Relaxed point defects in ZnMoO4 (P2/c)

Each is one defect in a periodic cell, named by the atoms that it adds and removes. Nearby atoms may have rearranged, and its site needn't be the most stable one. Unless it was free, the lattice is the bulk crystal's, which may come from another functional.

Mo in place of one O atom (Mo17O63Zn16, charge +2, atomic moments summing to 1.8 μB), loosely relaxed in r2SCAN:
96
Lattice="9.3533 -5.7417 -0.0011 -9.3533 -5.7417 0.0011 0.0199 -5.7417 -9.7382" pbc="T T T"
O 1.346 -9.235 -9.461
O 5.935 -9.258 -9.396
O -3.386 -9.2 -9.432
O -3.475 -12.252 -9.264
O 1.182 -12.313 -9.313
O 5.797 -12.184 -9.279
O 1.158 -6.479 -9.298
Zn -4.64 -10.463 -8.471
Zn 4.625 -10.497 -8.472
Zn 0.001 -10.283 -8.453
Mo -2.323 -7.473 -8.501
Mo 2.346 -7.538 -8.526
Zn 0.173 -16.064 -8.427
Mo -2.275 -13.254 -8.433
Mo 2.334 -13.308 -8.442
O -5.814 -12.213 -7.758
O 3.551 -12.23 -7.757
O -1.147 -6.373 -7.782
O -1.116 -12.131 -7.73
O -1.331 -14.941 -7.6
O -6.047 -9.246 -7.634
O -1.343 -9.155 -7.587
O 3.368 -9.236 -7.6
O 1.291 -13.763 -6.992
O -3.342 -7.993 -6.972
O 1.303 -8.029 -7.045
O 1.163 -10.781 -6.858
O 6.038 -7.979 -6.949
O -3.528 -10.793 -6.833
O 5.823 -10.784 -6.813
O 1.178 -5.04 -6.791
Zn -0.004 -12.524 -6.056
Mo -2.364 -9.693 -6.096
Mo 2.363 -9.708 -6.09
Mo 7.016 -9.701 -6.079
Zn -4.645 -6.827 -6.051
Zn 0.046 -6.769 -6.135
Zn 4.675 -6.839 -6.078
Mo -6.981 -9.703 -6.036
O -1.146 -10.758 -5.367
O 3.543 -10.803 -5.354
O -5.786 -10.811 -5.347
O -1.135 -5.024 -5.319
O -5.972 -8.02 -5.159
O -1.26 -7.978 -5.158
O 3.316 -7.991 -5.228
O 8.065 -8.006 -5.134
O -8.002 -9.199 -4.558
O 1.327 -9.227 -4.564
O 6.022 -9.214 -4.561
O -3.315 -9.23 -4.542
O 1.172 -12.175 -4.405
O -3.495 -6.494 -4.356
O 5.839 -6.461 -4.39
O 1.137 -6.414 -4.438
Zn -4.719 -10.457 -3.706
Zn -0.001 -10.504 -3.732
Zn 4.788 -10.508 -3.718
Mo -2.235 -7.555 -3.683
Mo 2.293 -7.534 -3.711
Zn -0.013 -4.586 -3.677
Mo -6.99 -7.507 -3.636
Mo 7.036 -7.53 -3.639
O -1.129 -12.18 -2.884
O 3.459 -9.246 -2.883
O 3.513 -6.517 -2.906
O -5.8 -6.425 -2.875
O -1.151 -6.442 -2.863
O -5.961 -9.212 -2.725
O -1.265 -9.228 -2.687
O -1.328 -3.458 -2.694
O 1.344 -2.238 -2.152
O -3.338 -8.072 -2.091
O 5.994 -8.017 -2.11
O 1.279 -7.928 -2.147
O 1.193 -10.677 -1.961
O 5.686 -5.128 -2.007
O 1.145 -4.97 -2.017
O -3.51 -5.06 -1.944
Mo 2.717 -9.73 -1.3
Mo -2.672 -9.674 -1.241
Zn 4.629 -6.86 -1.217
Zn -4.661 -6.826 -1.181
Zn -0.032 -6.391 -1.195
Mo -2.39 -3.919 -1.192
Mo 2.379 -3.949 -1.212
Zn 0 -1.106 -1.212
Mo 0.176 -9.203 -1.032
O -1.224 -10.632 -0.59
O 3.493 -5.107 -0.466
O -5.761 -5.188 -0.355
O -1.151 -4.942 -0.383
O 3.292 -8.159 -0.299
O 3.366 -2.314 -0.305
O -1.345 -2.219 -0.26
O -1.23 -7.943 -0.244

Mo in place of one O atom (Mo17O63Zn16, charge +4), loosely relaxed in r2SCAN:
96
Lattice="9.3533 -5.7417 -0.0011 -9.3533 -5.7417 0.0011 0.0199 -5.7417 -9.7382" pbc="T T T"
O 1.359 -9.216 -9.468
O 5.999 -9.276 -9.394
O -3.398 -9.202 -9.423
O 1.218 -12.408 -9.349
O -3.4 -12.316 -9.317
O 5.778 -12.183 -9.286
O 1.151 -6.458 -9.311
Zn -0.021 -16.266 -8.49
Zn 4.647 -10.459 -8.463
Zn -4.664 -10.417 -8.456
Mo -2.369 -7.491 -8.502
Mo 2.346 -7.52 -8.532
Mo -2.307 -13.287 -8.352
Mo 2.419 -13.262 -8.385
Zn 0.004 -10.238 -8.446
O -5.802 -12.199 -7.779
O -1.171 -6.396 -7.772
O -1.128 -12.153 -7.726
O 3.564 -12.127 -7.73
O -6.067 -9.207 -7.664
O -1.331 -14.959 -7.587
O -1.352 -9.155 -7.57
O 3.373 -9.212 -7.601
O 1.312 -8.014 -7.052
O 1.302 -13.74 -7.002
O -3.368 -8 -6.968
O 1.171 -10.783 -6.881
O 6.001 -7.961 -6.937
O 1.143 -5.019 -6.857
O -3.537 -10.79 -6.844
O 5.841 -10.772 -6.798
Mo -7.049 -9.696 -6.061
Mo -2.357 -9.709 -6.092
Mo 2.367 -9.713 -6.107
Zn 0.03 -6.796 -6.134
Zn 4.647 -6.772 -6.068
Zn -0.007 -12.539 -6.046
Mo 7.044 -9.727 -6.032
Zn -4.633 -6.815 -6.026
O -5.822 -10.778 -5.376
O -1.149 -10.789 -5.379
O 3.548 -10.788 -5.352
O -1.127 -5.072 -5.294
O -5.973 -8.006 -5.165
O 3.323 -7.977 -5.23
O -1.251 -8.004 -5.146
O 8.046 -8.026 -5.139
O -8.02 -9.184 -4.585
O 1.336 -9.223 -4.572
O -3.288 -9.235 -4.515
O 6.026 -9.232 -4.546
O 1.151 -6.386 -4.458
O 1.181 -12.163 -4.405
O 5.821 -6.458 -4.394
O -3.469 -6.479 -4.346
Zn 0.031 -10.547 -3.767
Mo 2.296 -7.52 -3.757
Zn 4.78 -10.501 -3.698
Zn -4.74 -10.416 -3.74
Mo -2.241 -7.561 -3.691
Zn -0.006 -4.563 -3.668
Mo -6.964 -7.486 -3.642
Mo 7.007 -7.533 -3.636
O -1.139 -12.207 -2.886
O 3.441 -9.245 -2.873
O 3.48 -6.508 -2.914
O -5.793 -6.387 -2.868
O -1.134 -6.506 -2.829
O -5.939 -9.179 -2.733
O -1.334 -3.47 -2.68
O -1.195 -9.34 -2.643
O 1.256 -7.928 -2.166
O 1.364 -2.221 -2.165
O -3.28 -8.127 -2.083
O 5.974 -8.033 -2.112
O 5.665 -5.168 -2.025
O 1.174 -4.929 -2.045
O 1.122 -10.606 -1.882
O -3.505 -5.082 -1.929
Mo -2.68 -9.742 -1.253
Mo 2.711 -9.728 -1.299
Zn 4.606 -6.865 -1.232
Zn -4.646 -6.83 -1.194
Zn 0.021 -6.277 -1.199
Mo -2.39 -3.928 -1.186
Mo 2.409 -3.921 -1.213
Zn -0.016 -1.171 -1.224
Mo 0.122 -9.091 -1.071
O -1.199 -10.646 -0.568
O 3.503 -5.095 -0.467
O -5.76 -5.169 -0.356
O -1.147 -4.936 -0.356
O 3.259 -8.182 -0.276
O 3.382 -2.299 -0.309
O -1.367 -2.228 -0.25
O -1.076 -7.983 -0.202

Mo in place of one O atom (Mo17O63Zn16, charge +6), loosely relaxed in r2SCAN:
96
Lattice="9.3533 -5.7417 -0.0011 -9.3533 -5.7417 0.0011 0.0199 -5.7417 -9.7382" pbc="T T T"
O 1.042 -13.153 -9.556
O 1.356 -9.208 -9.488
O 6.004 -9.286 -9.402
O -3.419 -9.164 -9.403
O -3.439 -12.268 -9.262
O 5.766 -12.139 -9.259
O 1.15 -6.416 -9.284
Zn -4.569 -10.497 -8.468
Zn 4.637 -10.494 -8.495
Mo -2.441 -7.507 -8.473
Mo 2.365 -7.51 -8.549
Mo 2.459 -13.485 -8.394
Mo -2.282 -13.252 -8.368
Zn -0.019 -10.104 -8.437
Zn 9.17 -10.687 -8.336
O 3.463 -12.185 -7.855
O -5.803 -12.22 -7.755
O -1.084 -12.141 -7.762
O -6.036 -9.267 -7.697
O -1.222 -6.465 -7.675
O -1.308 -14.93 -7.606
O 3.37 -9.249 -7.645
O -1.392 -9.143 -7.522
O 1.323 -8.058 -7.071
O 1.328 -13.763 -6.985
O -3.44 -8.018 -6.952
O 1.163 -10.835 -6.944
O 6.043 -7.954 -6.941
O 1.156 -5.007 -6.863
O -3.533 -10.806 -6.797
O 5.832 -10.76 -6.808
Mo 2.355 -9.764 -6.183
Zn 0.014 -12.515 -6.066
Zn 0.029 -6.879 -6.129
Zn 4.746 -6.727 -6.074
Mo -7.073 -9.708 -5.987
Mo -2.358 -9.711 -6.044
Mo 7.018 -9.699 -6.043
Zn -4.676 -6.801 -6.032
O 3.547 -10.817 -5.403
O -5.833 -10.777 -5.328
O -1.132 -10.775 -5.346
O 3.414 -7.967 -5.301
O -1.138 -5.029 -5.311
O -6.009 -8.016 -5.168
O -1.27 -7.997 -5.124
O 8.065 -7.974 -5.119
O 1.388 -9.225 -4.617
O 6.029 -9.195 -4.556
O -3.287 -9.22 -4.478
O 1.171 -6.42 -4.505
O 1.308 -3.487 -4.545
O 1.179 -12.165 -4.396
O -3.501 -6.466 -4.354
O 5.834 -6.424 -4.336
Mo 2.382 -7.536 -3.903
Zn 0.054 -10.523 -3.737
Zn 4.81 -10.509 -3.747
Zn -4.692 -10.411 -3.691
Mo -2.264 -7.529 -3.688
Mo -6.97 -7.472 -3.622
Mo 7.064 -7.49 -3.621
Zn -0.062 -4.603 -3.649
O 3.467 -9.255 -2.896
O 3.454 -6.564 -2.904
O -1.121 -12.157 -2.817
O -1.173 -6.44 -2.842
O -5.831 -6.341 -2.845
O -5.948 -9.191 -2.733
O -1.331 -3.435 -2.668
O -1.14 -9.24 -2.625
O 1.146 -7.934 -2.282
O 1.361 -2.221 -2.158
O -3.323 -8.115 -2.089
O 5.989 -8.005 -2.098
O 5.788 -5.112 -1.963
O 1.149 -4.978 -2.019
O 1.146 -10.473 -1.89
O -3.523 -5.049 -1.916
Mo 2.813 -9.796 -1.333
Mo -2.59 -9.634 -1.223
Zn -4.637 -6.843 -1.188
Zn 4.638 -6.831 -1.234
Mo -2.427 -3.868 -1.194
Mo 2.395 -3.944 -1.229
Zn -0.005 -1.186 -1.177
Mo 0.218 -8.86 -1.089
Zn -0.111 -6.172 -1.13
O 3.487 -5.124 -0.493
O -0.939 -10.403 -0.433
O 3.361 -8.248 -0.36
O -1.301 -7.927 -0.365
O -5.745 -5.234 -0.333
O -1.184 -4.85 -0.301
O 3.38 -2.307 -0.308
O -1.392 -2.184 -0.209

Mo in place of one O atom (Mo17O63Zn16, charge +8), loosely relaxed in r2SCAN:
96
Lattice="9.3533 -5.7417 -0.0011 -9.3533 -5.7417 0.0011 0.0199 -5.7417 -9.7382" pbc="T T T"
O 1.223 -15.023 -9.482
O -3.218 -14.811 -9.455
O -3.425 -9.255 -9.457
O 1.405 -9.31 -9.535
O 1.189 -6.636 -9.532
O -3.697 -12.064 -9.363
O 5.867 -12.151 -9.274
O 1.253 -12.456 -9.238
Mo 0.006 -14.049 -8.596
Mo -2.714 -13.234 -8.575
Zn 4.802 -10.347 -8.574
Mo 2.411 -7.588 -8.604
Zn 0.052 -5.408 -8.591
Zn -4.728 -10.425 -8.514
Zn 0.015 -10.259 -8.549
Mo -2.422 -7.602 -8.523
Mo 2.747 -13.187 -8.418
O -1.089 -12.474 -7.905
O -5.869 -12.13 -7.864
O -1.095 -15.077 -7.666
O 3.712 -12.014 -7.668
O 3.415 -9.219 -7.668
O -6.032 -9.059 -7.67
O -1.174 -6.61 -7.697
O -1.384 -9.304 -7.595
O 1.236 -13.656 -7.114
O 1.358 -8.056 -7.114
O -3.431 -8.09 -7.024
O 5.939 -7.916 -7.026
O 1.205 -4.969 -6.973
O -3.588 -10.866 -6.875
O 1.168 -10.812 -6.894
O 5.977 -10.61 -6.936
Mo 2.4 -9.745 -6.179
Mo -2.398 -9.77 -6.124
Zn 0.011 -7.002 -6.106
Zn 4.601 -6.674 -6.067
Zn -0.053 -12.408 -5.984
Mo -7.078 -9.711 -6.008
Zn -4.604 -6.922 -5.971
Mo 7.049 -9.695 -5.904
O -1.205 -10.866 -5.387
O 3.583 -10.795 -5.403
O -5.86 -10.779 -5.344
O -6.101 -8.011 -5.25
O 3.37 -7.987 -5.268
O -1.121 -5.098 -5.338
O -1.293 -8.118 -5.178
O 8.003 -8.027 -5.231
O 1.41 -9.252 -4.593
O -3.353 -9.214 -4.594
O 1.236 -3.498 -4.618
O 5.997 -9.293 -4.509
O 1.149 -6.439 -4.501
O -3.471 -6.459 -4.44
O 5.819 -6.472 -4.37
O 1.125 -12.127 -4.323
Zn -0.011 -10.398 -3.868
Mo 2.332 -7.542 -3.833
Zn 4.757 -10.623 -3.711
Zn -4.653 -10.365 -3.699
Mo -2.273 -7.553 -3.717
Mo -7.028 -7.517 -3.662
Mo 7.013 -7.523 -3.615
Zn -0.027 -4.689 -3.622
O -1.083 -6.48 -2.979
O -1.118 -12.204 -2.876
O 3.478 -6.564 -2.925
O -5.835 -6.438 -2.932
O -1.186 -9.281 -2.782
O 3.561 -9.283 -2.827
O -5.953 -9.226 -2.779
O -1.322 -3.496 -2.698
O 1.347 -8.227 -2.16
O 1.365 -2.36 -2.205
O -3.208 -8.046 -2.13
O 6.007 -8.026 -2.137
O -3.546 -5.109 -1.959
O 1.229 -5.121 -2.027
O 5.888 -5.025 -2.026
Mo -2.228 -9.714 -1.367
Zn -4.692 -6.941 -1.381
Zn 0.072 -6.606 -1.375
Mo 2.731 -9.263 -1.304
Zn 4.865 -6.625 -1.337
Mo 2.43 -4.04 -1.263
Zn -0.08 -1.481 -1.306
Mo -2.361 -4.032 -1.209
O -6.125 -4.994 -0.563
O -1.144 -5.095 -0.451
O 3.606 -5.122 -0.47
O -1.129 -10.719 -0.444
O -1.136 -7.933 -0.309
O 3.571 -7.927 -0.324
O 3.448 -2.356 -0.338
O -1.387 -2.38 -0.247

Mo in place of one O atom (Mo17O63Zn16, charge +3, atomic moments summing to 2.6 μB), loosely relaxed in r2SCAN:
96
Lattice="9.3533 -5.7417 -0.0011 -9.3533 -5.7417 0.0011 0.0199 -5.7417 -9.7382" pbc="T T T"
O 1.341 -9.212 -9.468
O 5.944 -9.256 -9.412
O -3.388 -9.201 -9.426
O -3.455 -12.256 -9.262
O 1.212 -12.299 -9.326
O 5.789 -12.188 -9.273
O 1.129 -6.424 -9.293
Mo 2.377 -13.272 -8.451
Zn 4.622 -10.472 -8.472
Zn 0.009 -10.269 -8.45
Mo -2.381 -7.526 -8.497
Mo 2.33 -7.518 -8.534
Mo -2.255 -13.247 -8.429
Zn 9.238 -10.609 -8.39
Zn -4.632 -10.443 -8.444
O -5.824 -12.219 -7.764
O 3.562 -12.186 -7.75
O -1.1 -12.126 -7.73
O -6.056 -9.233 -7.661
O -1.19 -6.451 -7.717
O -1.32 -14.952 -7.612
O -1.362 -9.188 -7.568
O 3.364 -9.214 -7.606
O 1.297 -8.024 -7.056
O 1.294 -13.759 -7.041
O -3.384 -8.032 -6.97
O 6.055 -7.978 -6.956
O 1.171 -10.775 -6.856
O -3.538 -10.815 -6.812
O 5.83 -10.777 -6.819
O 1.14 -5.035 -6.845
Zn 0.022 -12.533 -6.064
Mo -7.025 -9.707 -6.078
Mo -2.361 -9.722 -6.073
Mo 2.371 -9.701 -6.097
Mo 7.008 -9.696 -6.065
Zn 0.042 -6.811 -6.097
Zn 4.687 -6.834 -6.081
Zn -4.648 -6.825 -6.046
O -5.823 -10.793 -5.371
O 3.552 -10.792 -5.359
O -1.142 -10.78 -5.348
O -1.143 -5.022 -5.318
O -5.981 -8.016 -5.177
O 3.316 -7.971 -5.234
O -1.272 -8.004 -5.146
O 8.069 -7.995 -5.13
O -8.014 -9.19 -4.592
O 1.337 -9.214 -4.567
O 6.019 -9.204 -4.565
O -3.313 -9.243 -4.517
O 1.183 -12.171 -4.408
O -3.493 -6.49 -4.362
O 5.839 -6.456 -4.381
O 1.136 -6.4 -4.442
Zn -4.736 -10.457 -3.719
Zn 0.033 -10.512 -3.735
Zn 4.789 -10.504 -3.723
Mo -2.252 -7.558 -3.682
Mo -6.974 -7.503 -3.651
Mo 2.298 -7.517 -3.719
Zn -0.005 -4.578 -3.683
Mo 7.05 -7.511 -3.635
O -1.121 -12.167 -2.861
O 3.486 -9.215 -2.89
O -1.158 -6.457 -2.866
O 3.513 -6.496 -2.912
O -5.798 -6.411 -2.874
O -5.957 -9.206 -2.733
O -1.236 -9.247 -2.65
O -1.323 -3.453 -2.698
O 1.277 -7.917 -2.157
O 1.351 -2.243 -2.171
O -3.334 -8.079 -2.079
O 6.005 -8.011 -2.108
O 1.229 -10.656 -1.955
O 5.719 -5.126 -1.997
O 1.146 -4.961 -2.021
O -3.507 -5.057 -1.947
Mo 2.769 -9.747 -1.32
Mo -2.648 -9.667 -1.237
Zn -4.655 -6.825 -1.175
Zn 4.635 -6.848 -1.231
Zn -0.03 -6.377 -1.195
Mo -2.381 -3.917 -1.202
Mo 2.38 -3.94 -1.221
Zn 0.004 -1.166 -1.214
Mo 0.193 -9.188 -1.04
O -1.17 -10.608 -0.49
O 3.501 -5.087 -0.47
O -1.148 -4.934 -0.384
O 3.301 -8.16 -0.306
O -5.731 -5.185 -0.34
O 3.35 -2.289 -0.309
O -1.207 -7.933 -0.248
O -1.356 -2.227 -0.243

Mo in place of one O atom (Mo17O63Zn16, charge +1, atomic moments summing to 0.9 μB), loosely relaxed in r2SCAN:
96
Lattice="9.3533 -5.7417 -0.0011 -9.3533 -5.7417 0.0011 0.0199 -5.7417 -9.7382" pbc="T T T"
O 1.342 -9.234 -9.466
O -3.352 -9.197 -9.426
O 5.933 -9.247 -9.382
O -3.487 -12.254 -9.272
O 1.18 -12.249 -9.322
O 5.856 -12.152 -9.273
O 1.149 -6.505 -9.29
Mo 2.343 -13.284 -8.508
Zn 4.617 -10.498 -8.457
Zn -4.633 -10.438 -8.484
Zn 0.005 -10.33 -8.478
Mo -2.304 -7.482 -8.507
Mo 2.366 -7.54 -8.523
Zn 0.156 -16.135 -8.44
Mo -2.297 -13.277 -8.436
O 3.575 -12.228 -7.762
O -1.113 -6.401 -7.768
O -5.808 -12.211 -7.743
O -1.126 -12.161 -7.726
O -1.335 -14.968 -7.592
O -6.025 -9.24 -7.641
O -1.311 -9.178 -7.581
O 3.364 -9.224 -7.607
O 1.303 -13.787 -7.047
O -3.32 -7.993 -6.98
O 1.321 -8.034 -7.03
O 1.162 -10.803 -6.873
O 6.025 -7.99 -6.945
O -3.511 -10.782 -6.845
O 5.825 -10.793 -6.809
O 1.182 -5.055 -6.797
Zn 0.013 -12.576 -6.089
Mo -6.973 -9.698 -6.072
Mo -2.339 -9.698 -6.095
Mo 2.331 -9.709 -6.095
Mo 7.021 -9.719 -6.067
Zn -4.65 -6.819 -6.062
Zn 0.066 -6.797 -6.093
Zn 4.672 -6.835 -6.076
O -5.778 -10.803 -5.369
O -1.138 -10.773 -5.351
O 3.537 -10.782 -5.351
O -1.132 -5.048 -5.313
O -5.96 -8.026 -5.171
O 3.351 -8.001 -5.186
O -1.273 -7.994 -5.148
O 8.063 -8.033 -5.148
O -7.996 -9.205 -4.582
O 1.306 -9.225 -4.607
O 1.178 -12.213 -4.453
O -3.312 -9.241 -4.54
O 6.014 -9.24 -4.55
O -3.503 -6.49 -4.361
O 1.142 -6.477 -4.4
O 5.844 -6.468 -4.407
Zn 0.033 -10.522 -3.736
Zn -4.732 -10.442 -3.721
Zn 4.661 -10.411 -3.661
Mo -2.272 -7.552 -3.678
Mo 2.359 -7.56 -3.662
Mo -6.981 -7.513 -3.651
Mo 7.03 -7.547 -3.654
Zn 0.02 -4.613 -3.694
O -1.14 -12.21 -2.893
O -5.797 -6.428 -2.895
O -1.168 -6.45 -2.864
O 3.526 -6.447 -2.913
O 3.357 -9.191 -2.811
O -5.964 -9.201 -2.737
O -1.264 -9.238 -2.651
O -1.32 -3.488 -2.704
O 1.346 -2.242 -2.162
O 1.117 -10.664 -2.054
O -3.354 -8.063 -2.088
O 6.003 -8.023 -2.126
O 1.274 -7.921 -2.08
O 5.681 -5.122 -2.02
O 1.151 -4.969 -2.026
O -3.548 -5.042 -1.937
Mo -2.683 -9.67 -1.238
Zn -4.697 -6.765 -1.184
Zn 4.683 -6.823 -1.242
Zn -0.019 -6.428 -1.225
Mo -2.38 -3.927 -1.204
Mo 2.369 -3.934 -1.219
Zn 0.022 -1.08 -1.235
Mo 2.58 -9.597 -1.102
Mo 0.176 -9.24 -0.988
O -1.255 -10.66 -0.588
O 3.505 -5.059 -0.465
O -1.158 -4.97 -0.4
O 3.453 -8.02 -0.29
O -5.863 -5.147 -0.297
O 3.369 -2.294 -0.307
O -1.327 -2.228 -0.277
O -1.219 -7.965 -0.227

Mo in place of one O atom (Mo17O63Zn16, charge +5, atomic moments summing to 0.9 μB), loosely relaxed in r2SCAN:
96
Lattice="9.3533 -5.7417 -0.0011 -9.3533 -5.7417 0.0011 0.0199 -5.7417 -9.7382" pbc="T T T"
O 1.042 -13.137 -9.557
O 1.356 -9.212 -9.482
O 5.978 -9.274 -9.397
O -3.404 -9.175 -9.405
O -3.447 -12.253 -9.258
O 5.771 -12.146 -9.262
O 1.144 -6.423 -9.289
Zn -4.58 -10.496 -8.468
Zn 4.624 -10.484 -8.49
Mo -2.432 -7.507 -8.475
Mo 2.356 -7.513 -8.544
Mo 2.46 -13.481 -8.414
Mo -2.286 -13.243 -8.375
Zn 9.188 -10.667 -8.369
Zn -0.015 -10.123 -8.429
O 3.462 -12.183 -7.859
O -5.809 -12.22 -7.754
O -1.09 -12.138 -7.75
O -6.037 -9.266 -7.699
O -1.215 -6.46 -7.684
O -1.312 -14.937 -7.605
O 3.368 -9.234 -7.631
O -1.393 -9.147 -7.526
O 1.309 -8.051 -7.076
O 1.33 -13.768 -6.988
O -3.438 -8.013 -6.955
O 1.167 -10.817 -6.931
O 6.039 -7.961 -6.942
O 1.152 -5.007 -6.871
O -3.538 -10.808 -6.798
O 5.828 -10.767 -6.811
Mo 2.361 -9.747 -6.151
Zn 0.029 -12.512 -6.069
Mo 7.021 -9.705 -6.053
Zn 0.031 -6.87 -6.122
Zn 4.705 -6.763 -6.064
Mo -7.08 -9.704 -5.999
Mo -2.365 -9.714 -6.044
Zn -4.679 -6.798 -6.034
O 3.549 -10.826 -5.397
O -5.825 -10.761 -5.35
O -1.138 -10.775 -5.347
O 3.365 -7.986 -5.271
O -1.138 -5.035 -5.317
O -6.01 -8.009 -5.166
O -1.275 -8.002 -5.124
O 8.074 -7.982 -5.129
O 1.364 -9.224 -4.622
O 6.038 -9.2 -4.559
O -3.292 -9.226 -4.479
O 1.173 -6.385 -4.512
O 1.308 -3.481 -4.547
O 1.175 -12.159 -4.388
O 5.843 -6.438 -4.36
O -3.496 -6.472 -4.347
Mo 2.344 -7.507 -3.827
Zn 0.04 -10.49 -3.731
Zn 4.812 -10.503 -3.743
Zn -4.702 -10.422 -3.692
Mo -2.259 -7.534 -3.675
Zn -0.052 -4.613 -3.653
Mo -6.974 -7.472 -3.622
Mo 7.067 -7.497 -3.632
O 3.493 -9.248 -2.911
O 3.497 -6.507 -2.936
O -1.156 -6.435 -2.853
O -1.117 -12.158 -2.839
O -5.828 -6.35 -2.846
O -5.954 -9.188 -2.733
O -1.319 -3.439 -2.674
O -1.146 -9.229 -2.605
O 1.233 -7.943 -2.302
O 1.356 -2.221 -2.155
O -3.316 -8.097 -2.083
O 6.003 -8.007 -2.102
O 5.781 -5.107 -1.973
O 1.149 -4.979 -2.01
O 1.141 -10.498 -1.874
O -3.505 -5.05 -1.919
Mo 2.805 -9.766 -1.346
Mo -2.594 -9.643 -1.208
Zn -4.644 -6.83 -1.184
Zn 4.645 -6.826 -1.249
Zn -0.101 -6.23 -1.152
Mo -2.406 -3.876 -1.192
Mo 2.391 -3.94 -1.228
Zn -0.014 -1.171 -1.187
Mo 0.232 -8.924 -1.036
O -1.021 -10.484 -0.451
O 3.487 -5.117 -0.493
O 3.378 -8.216 -0.359
O -1.3 -7.948 -0.31
O -5.749 -5.207 -0.338
O -1.16 -4.871 -0.317
O 3.375 -2.301 -0.307
O -1.383 -2.194 -0.212

Mo in place of one O atom (Mo17O63Zn16, charge +7, atomic moments summing to 0.9 μB), loosely relaxed in r2SCAN:
96
Lattice="9.3533 -5.7417 -0.0011 -9.3533 -5.7417 0.0011 0.0199 -5.7417 -9.7382" pbc="T T T"
O 1.202 -15.049 -9.531
O -3.25 -14.835 -9.459
O -3.389 -9.267 -9.457
O 1.395 -9.301 -9.532
O 1.189 -6.609 -9.519
O -3.711 -12.073 -9.384
O 5.872 -12.167 -9.276
O 1.204 -12.473 -9.241
Mo -0.007 -13.975 -8.625
Mo -2.738 -13.25 -8.595
Zn 4.79 -10.359 -8.565
Zn 0.015 -10.288 -8.564
Mo 2.399 -7.587 -8.601
Zn 0.055 -5.341 -8.593
Zn -4.719 -10.422 -8.525
Mo -2.398 -7.602 -8.528
Mo 2.726 -13.175 -8.323
O -1.136 -12.446 -7.941
O -5.864 -12.154 -7.854
O 3.408 -9.219 -7.663
O -6.004 -9.123 -7.663
O -1.153 -6.599 -7.713
O -1.065 -15.034 -7.636
O 3.746 -12.005 -7.639
O -1.368 -9.305 -7.602
O 1.267 -13.673 -7.09
O 1.352 -8.056 -7.11
O -3.408 -8.088 -7.027
O 5.937 -7.925 -7.03
O 1.209 -4.997 -6.954
O -3.575 -10.871 -6.88
O 1.169 -10.824 -6.9
O 6 -10.608 -6.941
Mo 2.39 -9.741 -6.171
Mo -2.395 -9.769 -6.131
Zn 0.019 -6.99 -6.094
Zn 4.599 -6.696 -6.064
Zn -0.037 -12.412 -5.99
Mo -7.045 -9.728 -6.035
Zn -4.581 -6.92 -5.966
Mo 7.069 -9.688 -5.912
O -1.198 -10.868 -5.398
O 3.577 -10.782 -5.391
O -5.84 -10.795 -5.341
O -1.106 -5.091 -5.332
O -1.303 -8.106 -5.184
O -6.071 -8.015 -5.245
O 3.368 -8.005 -5.247
O 8.014 -8.016 -5.229
O -8.082 -9.232 -4.627
O -3.356 -9.221 -4.603
O 1.387 -9.246 -4.61
O 6.006 -9.284 -4.519
O 1.157 -6.448 -4.481
O 5.831 -6.473 -4.378
O -3.474 -6.437 -4.435
O 1.132 -12.125 -4.33
Zn -0.016 -10.393 -3.876
Mo 2.341 -7.545 -3.791
Zn 4.714 -10.564 -3.695
Zn -4.65 -10.38 -3.686
Mo -7.024 -7.525 -3.677
Mo -2.289 -7.546 -3.717
Mo 7.02 -7.519 -3.612
Zn -0.001 -4.67 -3.631
O -1.099 -6.474 -2.984
O -1.109 -12.195 -2.879
O 3.503 -6.543 -2.927
O -5.834 -6.44 -2.948
O -1.203 -9.288 -2.79
O 3.467 -9.278 -2.795
O -5.949 -9.226 -2.772
O -1.311 -3.486 -2.709
O 1.335 -8.169 -2.168
O -3.239 -8.05 -2.151
O 1.366 -2.351 -2.208
O 6.01 -8.021 -2.141
O -3.544 -5.09 -1.98
O 1.224 -5.104 -2.029
O 5.872 -5.037 -2.011
Mo -2.235 -9.719 -1.366
Zn -4.711 -6.92 -1.389
Zn 0.096 -6.65 -1.413
Zn 4.829 -6.661 -1.312
Mo 2.43 -4.035 -1.259
Zn -0.065 -1.455 -1.301
Mo 2.678 -9.282 -1.212
Mo -2.348 -4.033 -1.218
O -6.047 -5.017 -0.57
O -1.147 -10.741 -0.456
O -1.135 -5.106 -0.478
O 3.592 -5.127 -0.464
O -1.204 -7.962 -0.348
O 3.56 -7.978 -0.283
O -1.369 -2.378 -0.26
O 3.435 -2.353 -0.34
